Relaxed surfaces of SrCdCa2O4 (R-3m)

Miller indices refer to the conventional cell with roughly a = 3.4 Å, c = 33.5 Å. A slab's termination, or an adsorbate's site, needn't be the most stable one. Unless it was free, the lattice is the bulk crystal's, which may come from another functional.

A (01-18) slab (10 Ca, 5 Cd, 20 O and 5 Sr atoms), relaxed in r2SCAN:
40
Lattice="3.4505 0 0 0 13.6811 0 0 0 25.2953" pbc="T T F"
Sr 1.725 5.022 7.63
O 0 3.125 7.7
Ca 1.725 1.403 7.769
O 0 6.851 7.848
Ca 1.725 8.515 7.919
O 0 10.166 7.935
O 0 13.409 7.857
Cd 1.725 11.775 7.952
O 1.725 1.386 10.117
Sr 0 3.248 10.151
O 1.725 5.077 10.166
Ca 0 6.751 10.231
O 1.725 8.403 10.243
Ca 0 13.371 10.201
Cd 0 10.068 10.288
O 1.725 11.733 10.306
Sr 1.725 1.498 12.648
O 0 6.677 12.623
Cd 1.725 8.338 12.648
Ca 1.725 11.651 12.641
O 0 13.341 12.62
O 0 3.336 12.675
Ca 1.725 5.026 12.654
O 0 10 12.672
O 1.725 4.944 14.989
Cd 0 6.608 15.007
Ca 0 3.305 15.094
O 1.725 8.274 15.052
Ca 0 9.926 15.064
O 1.725 11.6 15.129
Sr 0 13.429 15.144
O 1.725 1.61 15.178
Cd 1.725 4.902 17.344
O 0 3.267 17.438
O 0 6.511 17.361
Ca 1.725 8.162 17.376
O 0 9.826 17.447
Ca 1.725 1.593 17.526
O 0 13.552 17.596
Sr 1.725 11.655 17.665

A (0 1 -1 11) slab (20 Ca, 10 Cd, 40 O and 10 Sr atoms), relaxed in r2SCAN:
80
Lattice="6.9009 0 0 1.7252 15.6117 0 0 0 26.0432" pbc="T T F"
Cd 6.901 12.338 7.918
O 1.626 13.7 8.025
O 5.275 13.7 8.024
Ca 3.451 15.077 8.133
Ca 6.901 15.341 8.205
O 3.443 1.331 8.405
O 6.908 1.331 8.405
Sr 1.725 3.117 8.591
Sr 5.176 3.168 8.608
O 3.449 4.915 9.108
O 6.902 4.92 9.107
Ca 1.724 6.511 9.425
Ca 5.177 6.52 9.434
O 3.451 8.116 9.705
O 6.9 8.17 9.709
O 6.901 11.336 9.933
Cd 1.767 9.69 9.987
Cd 5.134 9.692 9.988
O 3.451 11.274 10.22
Ca 1.8 13.028 10.259
Ca 5.101 13.028 10.259
O 3.451 14.703 10.489
O 6.901 14.749 10.54
Sr 3.438 0.952 10.822
Sr 6.913 0.951 10.822
O 1.725 2.762 11.148
O 5.176 2.764 11.107
Ca 3.446 4.401 11.426
Ca 6.906 4.401 11.426
O 5.177 6.047 11.705
O 1.724 6.052 11.699
Cd 3.448 7.677 12.026
Cd 6.903 7.684 12.019
O 1.713 9.334 12.3
O 5.189 9.332 12.3
Ca 3.451 10.959 12.508
Ca 6.901 10.963 12.469
O 1.711 12.621 12.675
O 5.19 12.621 12.674
Sr 6.901 14.441 12.998
Sr 3.45 14.451 13.046
O 3.436 0.659 13.369
O 6.915 0.659 13.369
Ca 5.176 2.321 13.535
Ca 1.725 2.317 13.574
O 3.438 3.948 13.743
O 6.914 3.946 13.743
Cd 1.723 5.596 14.024
Cd 5.178 5.603 14.018
O 3.449 7.233 14.338
O 6.903 7.228 14.344
Ca 1.721 8.879 14.617
Ca 5.181 8.879 14.618
O 3.45 10.515 14.936
O 6.901 10.517 14.895
Sr 1.713 12.329 15.221
Sr 5.188 12.328 15.221
O 3.451 14.142 15.503
O 6.901 14.188 15.555
Ca 3.525 0.252 15.784
Ca 6.826 0.252 15.785
O 5.175 2.006 15.823
O 1.725 1.944 16.11
Cd 3.492 3.588 16.055
Cd 6.86 3.59 16.056
O 1.726 5.11 16.334
O 5.176 5.164 16.338
Ca 3.449 6.76 16.609
Ca 6.902 6.769 16.618
O 1.724 8.36 16.936
O 5.177 8.365 16.935
Sr 3.451 10.112 17.436
Sr 6.901 10.163 17.452
O 1.718 11.949 17.638
O 5.183 11.949 17.639
Ca 3.45 13.551 17.838
Ca 6.901 13.815 17.91
O 1.825 15.191 18.019
O 5.076 15.192 18.019
Cd 1.725 0.942 18.125
